Relaxed surfaces of VSSe (Imma)

Miller indices refer to the conventional cell with roughly a = 7.2 Å, b = 6.8 Å, c = 9.8 Å. A slab's termination, or an adsorbate's site, needn't be the most stable one. Unless it was free, the lattice is the bulk crystal's, which may come from another functional.

A (001) slab (12 S, 12 Se and 12 V atoms, net moment 12.2 μB), relaxed in r2SCAN with the first 12 atoms held:
36
Lattice="6.78 0 0 0 7.2996 0 0 0 26.4705" pbc="T T F"
S 1.695 1.974 11.999
S 5.085 1.974 11.984
V 0 3.65 11.992
V 3.39 3.65 11.992
S 1.695 5.325 11.999
S 5.085 5.325 11.984
Se 3.424 0 14.2
Se 6.746 0 14.2
V 1.695 1.825 14.343
V 1.695 5.475 14.343
Se 3.424 3.65 14.487
Se 6.746 3.65 14.487
S 1.695 1.587 7.107
S 1.695 5.713 7.107
S 5.085 1.508 7.313
S 5.085 5.792 7.313
V 0.184 0 7.663
V 3.206 0 7.663
Se 0.1 3.65 9.433
Se 3.29 3.65 9.433
V 5.085 2.047 9.665
V 5.085 5.252 9.665
Se 3.424 0 9.942
Se 6.746 0 9.942
V 0.195 0 16.628
V 3.196 0 16.628
S 5.085 1.634 16.581
S 5.085 5.665 16.581
S 1.695 1.745 16.747
S 1.695 5.554 16.747
V 5.085 2.009 18.713
V 5.085 5.29 18.713
Se 3.542 0 19.206
Se 6.628 0 19.206
Se 3.418 3.65 19.244
Se 6.752 3.65 19.244

A (101) slab (16 S, 16 Se and 16 V atoms, net moment 16 μB), relaxed in r2SCAN with the first 16 atoms held:
48
Lattice="6.78 0 0 0 11.9071 0 0 0 26.094" pbc="T T F"
V 0 1.479 11.517
V 3.39 1.479 11.517
V 1.695 4.455 11.517
V 0 7.432 11.517
V 3.39 7.432 11.517
V 5.085 10.409 11.517
S 5.085 0.445 12.836
S 1.695 0.458 12.846
S 1.695 6.399 12.836
S 5.085 6.411 12.846
Se 3.424 3.45 13.047
Se 6.746 3.45 13.047
Se 0.034 9.404 13.047
Se 3.356 9.404 13.047
V 1.695 2.218 14.401
V 5.085 8.171 14.401
Se 5.071 0.723 6.922
Se 1.709 6.677 6.922
V 5.076 0.581 9.065
V 1.704 6.534 9.065
Se 3.497 5.39 9.941
Se 6.684 5.391 9.933
Se 0.096 11.345 9.933
Se 3.283 11.344 9.941
S 5.086 2.498 10.112
S 1.694 8.452 10.112
S 1.7 2.494 10.171
S 5.08 8.448 10.171
Se 3.351 0.787 15.756
Se 6.567 1.153 15.756
Se 3.43 6.74 15.756
Se 0.213 7.107 15.756
S 1.674 3.837 16.127
S 4.951 4.101 16.107
S 5.106 9.79 16.127
S 1.829 10.054 16.107
V 3.387 2.622 17.149
V 3.393 8.575 17.149
V 1.301 0.219 17.189
V 5.479 6.173 17.189
V 6.408 3.187 17.555
V 0.372 9.141 17.555
S 1.628 1.974 18.595
S 5.152 7.928 18.595
S 4.88 2.105 18.775
S 1.9 8.059 18.775
Se 0.03 5.091 18.854
Se 6.75 11.044 18.854

A (112) slab (16 S, 16 Se and 16 V atoms, net moment 16 μB), relaxed in r2SCAN with the first 18 atoms held:
48
Lattice="6.851 0 0 -0.5339 9.9483 0 0 0 28.4643" pbc="T T F"
Se 4.192 1.823 12.437
S 0.3 6.873 12.46
V 0.251 9.255 12.524
V 3.677 9.255 12.524
S 0.737 1.689 12.588
Se 3.695 6.739 12.612
Se 5.837 4.176 14.111
V 2.463 1.707 14.232
V 5.621 6.681 14.232
S 1.988 9.274 14.157
S 2.403 4.089 14.308
Se 5.406 9.187 14.353
S 4.189 1.726 15.876
V 0.715 4.108 15.94
V 4.14 4.108 15.94
Se 0.696 6.624 15.853
Se 0.733 1.592 16.027
S 4.092 6.49 16.004
Se 5.647 4.046 7.087
S 2.306 4.076 7.26
V 5.637 5.789 8.578
Se 0.752 6.74 8.812
V 3.74 3.648 8.882
V 0.82 3.814 8.896
Se 0.543 1.572 8.971
S 3.902 1.584 8.977
S 4.064 7.13 8.953
S 5.62 4.515 10.37
Se 2.296 4.227 10.737
Se 1.948 9.225 10.691
V 2.222 1.727 10.883
S 5.369 9.332 10.87
V 5.407 7.1 11.047
V 2.618 1.863 17.462
V 5.835 6.335 17.535
S 5.887 4.023 17.586
Se 2.427 4.19 17.793
S 5.654 8.733 17.926
Se 2.288 9.057 17.916
S 0.983 1.46 19.445
Se 4.461 1.834 19.502
S 0.523 6.252 19.47
Se 4.143 6.049 19.613
V 0.305 8.335 19.578
V 4.216 8.258 19.634
V 2.773 0.454 19.833
S 2.28 8.699 21.185
Se 5.689 8.743 21.387
